Relaxed crystal structures

FeSb (P63/mmc), relaxed in PBE:
{"group": "P6_3/mmc", "cell": {"a": 4.026, "c": 5.05}, "sites": [["Fe", "2a", 0, 0, 0], ["Sb", "2c", "1/3", "2/3", 0.25]]}

Na3Fe4Sb4 (I4mm), relaxed in r2SCAN:
{"group": "I4mm", "cell": {"a": 5.799, "c": 15.666}, "sites": [["Na", "4b", 0, 0.5, 0.179], ["Na", "2a", 0, 0, 0.8208], ["Fe", "8c", 0.2752, 0.2752, -0.0106], ["Sb", "2a", 0, 0, 0.086], ["Sb", "2a", 0, 0, 0.6127], ["Sb", "4b", 0, 0.5, 0.884]]}

Na3Mn4Sb4 (I4mm), relaxed in r2SCAN:
{"group": "I4mm", "cell": {"a": 6.148, "c": 15.333}, "sites": [["Na", "4b", 0, 0.5, 0.179], ["Na", "2a", 0, 0, 0.822], ["Mn", "8c", 0.2522, 0.2522, -0.004], ["Sb", "2a", 0, 0, 0.1052], ["Sb", "2a", 0, 0, 0.6089], ["Sb", "4b", 0, 0.5, 0.8868]]}

Na5Mn4Fe2Sb6 (P1), relaxed in r2SCAN:
{"group": "P1", "cell": {"a": 6.11, "b": 7.525, "c": 9.835, "alpha": 89.23, "beta": 72, "gamma": 89.9}, "sites": [["Na", "1a", 0, 0, 0], ["Na", "1a", 0.1632, 0.7091, 0.6689], ["Na", "1a", 0.3293, 0.0057, 0.3392], ["Na", "1a", 0.5038, 0.7064, 0.9918], ["Na", "1a", 0.8286, 0.7109, 0.3434], ["Mn", "1a", 0.3313, 0.3444, 0.831], ["Mn", "1a", 0.4935, 0.3557, 0.5041], ["Mn", "1a", 0.8373, 0.344, 0.8308], ["Mn", "1a", 0.9934, 0.3499, 0.5109], ["Fe", "1a", 0.1913, 0.3564, 0.1639], ["Fe", "1a", 0.6432, 0.3559, 0.1672], ["Sb", "1a", 0.1687, 0.1229, 0.6679], ["Sb", "1a", 0.3337, 0.578, 0.3332], ["Sb", "1a", 0.4984, 0.1317, 0.0053], ["Sb", "1a", 0.6622, 0.5769, 0.6705], ["Sb", "1a", 0.8372, 0.1518, 0.3199], ["Sb", "1a", 0.9939, 0.5594, 0.01]]}

La2FeSb4 (P-4m2), relaxed in r2SCAN:
{"group": "P-4m2", "cell": {"a": 4.452, "c": 10.099}, "sites": [["La", "2g", 0, 0.5, 0.2443], ["Fe", "1a", 0, 0, 0], ["Sb", "1c", 0.5, 0.5, 0.5], ["Sb", "1d", 0, 0, 0.5], ["Sb", "2g", 0, 0.5, 0.8733]]}

La2ThFeSb6 (C2), relaxed in r2SCAN:
{"group": "C2", "cell": {"a": 18.852, "b": 6.302, "c": 11.626, "beta": 122.79}, "sites": [["La", "4c", 0.1587, 0.2469, 0.2345], ["La", "4c", 0.998, 0.7558, 0.2361], ["Th", "4c", 0.1702, 0.2527, 0.7606], ["Fe", "4c", 0.3346, 0.0022, 0.0001], ["Sb", "4c", 0.2934, 0.2525, 0.1301], ["Sb", "4c", 0.044, 0.248, 0.8718], ["Sb", "4c", 0.8711, 0.7552, 0.8725], ["Sb", "2b", 0, 0.0087, 0.5], ["Sb", "2b", 0, 0.5058, 0.5], ["Sb", "4c", 0.3331, -0.002, 0.4986], ["Sb", "4c", 0.1678, 0.0008, 0.5032]]}

LaTh2FeSb6 (C222), relaxed in r2SCAN:
{"group": "C222", "cell": {"a": 6.27, "b": 18.85, "c": 9.632}, "sites": [["La", "4k", 0.25, 0.25, 0.7628], ["Th", "8l", 0.2493, 0.084, 0.236], ["Fe", "4g", 0, 0.34, 0], ["Sb", "4k", 0.25, 0.25, 0.1297], ["Sb", "8l", 0.2451, 0.0784, 0.872], ["Sb", "2d", 0, 0, 0.5], ["Sb", "2c", 0.5, 0, 0.5], ["Sb", "4h", 0, 0.3352, 0.5], ["Sb", "4h", 0, 0.1644, 0.5]]}

LaTh2FeSb6 (C2), relaxed in r2SCAN:
{"group": "C2", "cell": {"a": 18.836, "b": 6.301, "c": 11.493, "beta": 123.34}, "sites": [["La", "4c", 0.1587, 0.2469, 0.2341], ["Th", "4c", 0.9955, 0.753, 0.2342], ["Th", "4c", 0.172, 0.257, 0.7636], ["Fe", "4c", 0.3393, 0.0074, 0.0088], ["Sb", "4c", 0.2932, 0.2589, 0.1312], ["Sb", "4c", 0.0396, 0.2459, 0.8636], ["Sb", "4c", 0.8756, 0.7535, 0.8732], ["Sb", "2b", 0, 0.0058, 0.5], ["Sb", "2b", 0, 0.512, 0.5], ["Sb", "4c", 0.3338, 0.0034, 0.5002], ["Sb", "4c", 0.1673, -0.0013, 0.502]]}

YTh2FeSb6 (C2), relaxed in r2SCAN:
{"group": "C2", "cell": {"a": 18.671, "b": 6.242, "c": 11.329, "beta": 123.46}, "sites": [["Th", "4c", 0.1602, 0.2493, 0.2331], ["Th", "4c", 0.9968, 0.7497, 0.2385], ["Y", "4c", 0.1714, 0.2476, 0.7649], ["Fe", "4c", 0.3332, -0.0045, -0.005], ["Sb", "4c", 0.2958, 0.2457, 0.1346], ["Sb", "4c", 0.0401, 0.2437, 0.8684], ["Sb", "4c", 0.8756, 0.7552, 0.8722], ["Sb", "2b", 0, 1.0043, 0.5], ["Sb", "2b", 0, 0.4954, 0.5], ["Sb", "4c", 0.3324, -0.0042, 0.4974], ["Sb", "4c", 0.168, 0.0007, 0.505]]}

La3FeSb6 (C2), relaxed in r2SCAN:
{"group": "C2", "cell": {"a": 18.829, "b": 6.291, "c": 11.795, "beta": 122.17}, "sites": [["La", "4c", 0.1595, 0.2469, 0.2366], ["La", "4c", 0.9981, 0.7587, 0.2365], ["La", "4c", 0.1691, 0.2538, 0.7576], ["Fe", "4c", 0.3351, 0.0031, 0], ["Sb", "4c", 0.2913, 0.2534, 0.1238], ["Sb", "4c", 0.0421, 0.254, 0.8751], ["Sb", "4c", 0.8745, 0.7518, 0.875], ["Sb", "2b", 0, 0.0023, 0.5], ["Sb", "2b", 0, 0.5131, 0.5], ["Sb", "4c", 0.3335, 0.0031, 0.5017], ["Sb", "4c", 0.1675, -0.0013, 0.5006]]}
